Relaxed surfaces of Ra3Sb4 (Fdd2)

Miller indices refer to the conventional cell with roughly a = 16.8 Å, b = 20.4 Å, c = 6.8 Å. A slab's termination, or an adsorbate's site, needn't be the most stable one. Unless it was free, the lattice is the bulk crystal's, which may come from another functional.

A (100) slab (12 Ra and 16 Sb atoms), relaxed in r2SCAN+rVV10:
28
Lattice="6.8576 0 0 -3.4288 10.2754 0 0 0 31.5476" pbc="T T F"
Sb 1.726 5.265 8.119
Ra -1.733 5.279 9.258
Ra 1.521 1.88 9.451
Ra 1.75 8.534 9.61
Sb 4.9 1.876 10.02
Sb -1.647 8.569 10.736
Sb 1.624 5.213 10.95
Sb 3.738 3.392 12.106
Sb -3.354 10.253 12.302
Ra 3.737 6.762 13.602
Ra 0.097 10.221 13.571
Ra 0.267 3.32 13.669
Sb 0.308 6.702 15.106
Sb -3.312 10.083 15.22
Sb -1.598 4.946 16.328
Sb 2.022 1.564 16.442
Ra 5.451 1.625 17.945
Ra -1.447 8.457 17.879
Ra 1.811 5.084 17.976
Sb -1.64 5.115 19.246
Sb 2.024 8.53 19.442
Sb 3.338 0.075 20.598
Sb 0.068 3.432 20.812
Sb 3.186 7.014 21.528
Ra 3.464 3.396 21.937
Ra -0.193 7.018 22.096
Ra -0.018 0.142 22.289
Sb 3.44 0.127 23.429

A (101) slab (24 Ra and 32 Sb atoms), relaxed in r2SCAN+rVV10 with the first 18 atoms held:
56
Lattice="9.141 0 0 0 20.5508 0 0 0 29.1972" pbc="T T F"
Sb 5.929 5.079 12.233
Sb 1.359 10.334 12.233
Sb 1.302 3.474 12.359
Sb 5.872 11.939 12.359
Sb 1.939 15.472 14.317
Sb 6.509 20.492 14.317
Sb 6.462 6.801 14.447
Sb 1.892 8.612 14.447
Ra 3.284 5.138 14.88
Ra 7.855 10.275 14.88
Ra 7.768 3.436 15.013
Ra 3.197 11.977 15.013
Ra 7.825 17.114 15.036
Ra 3.254 18.849 15.036
Sb 0.072 0.059 15.411
Sb 4.643 15.354 15.411
Sb 4.586 1.664 15.538
Sb 0.015 13.75 15.538
Sb 4.562 15.469 7.865
Sb 9.132 20.495 7.865
Ra 1.154 3.168 8.825
Ra 5.724 12.245 8.825
Ra 1.335 17.109 8.777
Ra 5.906 18.855 8.777
Sb 7.219 15.459 9.023
Sb 2.648 20.505 9.023
Sb 7.274 1.596 9.252
Sb 2.704 13.817 9.252
Sb 3.243 5.202 11.105
Sb 7.813 10.211 11.105
Sb 7.861 17.054 11.361
Sb 3.29 18.91 11.361
Ra 4.563 1.727 11.717
Ra 9.133 13.686 11.717
Ra 4.637 15.508 11.708
Ra 0.067 20.455 11.708
Ra 9.13 6.867 11.997
Ra 4.559 8.546 11.997
Sb 0.652 5.196 17.466
Sb 5.222 10.217 17.466
Sb 5.169 17.058 17.667
Sb 0.598 18.906 17.667
Ra 6.615 0.002 18.009
Ra 1.853 1.7 18.023
Ra 6.424 13.713 18.023
Ra 2.045 15.411 18.009
Ra 6.414 6.744 18.228
Ra 1.843 8.669 18.228
Sb 3.284 4.905 18.676
Sb 7.855 10.508 18.676
Sb 7.949 3.419 18.793
Sb 3.378 11.994 18.793
Sb 3.742 6.745 20.756
Sb 8.313 8.668 20.756
Ra 0.529 5.506 21.1
Ra 5.1 9.908 21.1

A (111) slab (12 Ra and 16 Sb atoms), relaxed in r2SCAN+rVV10 with the first 13 atoms held:
28
Lattice="9.141 0 0 1.2862 10.7557 0 0 0 27.4364" pbc="T T F"
Sb 7.158 2.334 11.486
Ra 1.199 4.183 11.509
Ra 5.856 5.847 11.885
Sb 9.034 7.565 11.963
Sb 4.464 9.294 12.498
Ra 0 0 13.403
Ra 4.483 1.586 14.033
Sb 3.225 5.131 14.401
Sb 1.302 3.125 15.058
Sb 5.929 4.695 15.411
Ra 9.111 6.487 15.573
Sb 7.795 9.926 15.884
Ra 4.54 8.145 16.086
Ra 6.924 3.629 8.193
Sb 5.774 7.011 8.208
Sb 3.893 5.038 9.059
Sb 8.442 6.65 9.283
Ra 2.553 8.321 9.562
Sb 9.087 1.062 9.758
Ra 7.118 9.929 10.126
Sb 2.635 0.839 10.819
Sb 1.352 9.771 17.117
Ra 7.737 2.31 17.398
Sb 4.691 0.449 17.701
Ra 3.293 3.999 17.924
Sb 6.435 5.57 18.065
Sb 1.86 7.361 18.528
Ra 7.819 8.583 19.277

A (010) slab (12 Ra and 16 Sb atoms), relaxed in r2SCAN+rVV10:
28
Lattice="6.8576 0 0 -3.4288 8.4735 0 0 0 34.7359" pbc="T T F"
Ra 3.45 0.185 8.031
Sb 0.038 1.389 8.021
Sb -1.717 5.685 9.414
Sb 5.156 2.813 9.767
Ra 1.694 4.132 9.785
Sb 0.087 7.034 11.226
Ra -3.303 8.447 11.359
Sb 1.877 2.759 13.149
Ra -1.514 4.294 13.074
Sb 3.45 7.01 14.751
Ra 0.033 8.458 14.785
Sb 0.005 1.459 14.862
Ra 1.911 4.197 16.501
Sb -1.552 5.678 16.464
Ra -3.232 8.433 18.235
Sb 3.592 1.442 18.271
Sb 1.72 5.696 19.874
Sb 1.736 2.773 19.985
Ra -1.682 4.221 19.951
Sb 3.592 6.995 21.586
Ra 3.63 0.057 21.662
Ra 1.841 4.21 23.377
Sb 5.231 2.797 23.509
Sb 0.013 7.05 24.969
Ra 3.408 8.369 24.951
Sb 3.426 1.448 25.322
Ra -1.693 4.422 26.705
Sb 1.753 5.626 26.715
